Relaxed structures from a DFT study of a free-standing (111) film of 8 cation layers cut from monoclinic (P21/c) HfO2; in-plane lattice relaxed, with areas as cut, bare

They can include metastable forms, forms that only their symmetry keeps from distorting, and reference structures, such as a clean host or a free molecule. Many lattices were held, and may come from another functional. Learned potentials proposed many of the starting structures, and made any amorphous part.

A film (32 Hf and 64 O atoms), relaxed in r2SCAN+rVV10 with the lattice free:
96
Lattice="7.1834 0.0449 0 -3.0296 6.6536 0 0 0 36" pbc="T T F"
O -1.085 6.044 6.985
O 1.796 5.37 7.247
O -0.31 1.235 7.321
O 3.461 2.064 7.509
Hf 1.62 1.083 7.945
Hf 5.135 0.688 8.007
Hf -0.08 4.826 8.182
Hf 3.183 4.093 8.263
O 1.287 3.2 8.595
O 5.217 4.112 8.652
O 0.211 6.6 9.117
O 3.107 5.928 9.263
O 5.419 1.658 9.778
O 1.102 0.968 9.982
O 3.25 3.398 10.203
O -0.094 4.379 10.396
Hf 5.24 3.434 10.727
Hf 1.375 2.924 10.841
Hf 6.434 0.275 10.998
Hf -0.419 6.433 11.113
O -2.297 5.443 11.445
O 1.541 6.509 11.65
O -0.431 2.199 11.845
O 2.35 1.52 12.109
O 1.842 3.959 12.553
O 4.635 3.258 12.796
O -0.364 5.568 13.065
O 3.482 6.665 13.238
Hf 1.595 5.683 13.611
Hf -2.242 5.16 13.681
Hf 2.792 2.549 13.822
Hf 6.144 2.067 13.898
O 4.258 1.094 14.272
O 0.912 2.155 14.463
O 3.101 4.492 14.69
O -1.322 3.739 14.962
O -1.787 6.218 15.38
O 0.985 5.517 15.654
O 6.201 1.195 15.864
O 2.854 2.27 16.061
Hf 0.967 1.291 16.431
Hf 4.322 0.82 16.514
Hf 2.493 4.326 16.739
Hf -0.859 4.804 16.655
O 0.606 3.35 17.107
O 4.443 4.471 17.302
O 2.479 0.104 17.522
O 2.213 6.05 17.797
O 4.784 1.878 18.204
O 0.364 1.126 18.479
O 2.554 3.457 18.698
O -0.793 4.533 18.893
Hf 0.673 3.08 19.345
Hf 4.503 3.602 19.261
Hf 5.705 0.454 19.486
Hf -1.153 6.592 19.57
O 4.143 5.658 19.94
O 3.825 0.08 20.137
O 6.012 2.411 20.347
O 1.6 1.665 20.621
O 1.135 4.144 21.039
O 3.896 3.436 21.311
O -1.099 5.729 21.537
O 5.769 0.181 21.728
Hf 0.853 5.861 22.103
Hf 4.205 5.379 22.178
Hf 2.056 2.723 22.32
Hf 5.402 2.245 22.389
O 3.515 1.264 22.763
O 0.177 2.315 22.936
O 2.362 4.67 23.205
O 5.156 3.969 23.448
O -2.537 6.363 23.892
O 0.245 5.684 24.156
O 5.456 1.42 24.351
O 2.11 2.44 24.555
Hf 0.232 1.45 24.888
Hf 3.592 0.999 25.003
Hf -1.561 4.96 25.16
Hf 1.757 4.494 25.274
O -0.092 3.504 25.605
O 3.747 4.53 25.798
O 1.741 0.262 26.019
O 1.578 6.27 26.222
O 3.891 2 26.738
O -0.398 1.283 26.883
O 1.78 3.816 27.349
O -1.473 4.682 27.406
Hf 3.815 3.835 27.738
Hf -0.106 3.057 27.819
Hf 4.893 0.586 27.993
Hf 1.225 0.147 28.055
O 3.537 5.864 28.492
O 0.125 6.647 28.68
O 5.202 2.558 28.754
O 0.9 1.839 29.015
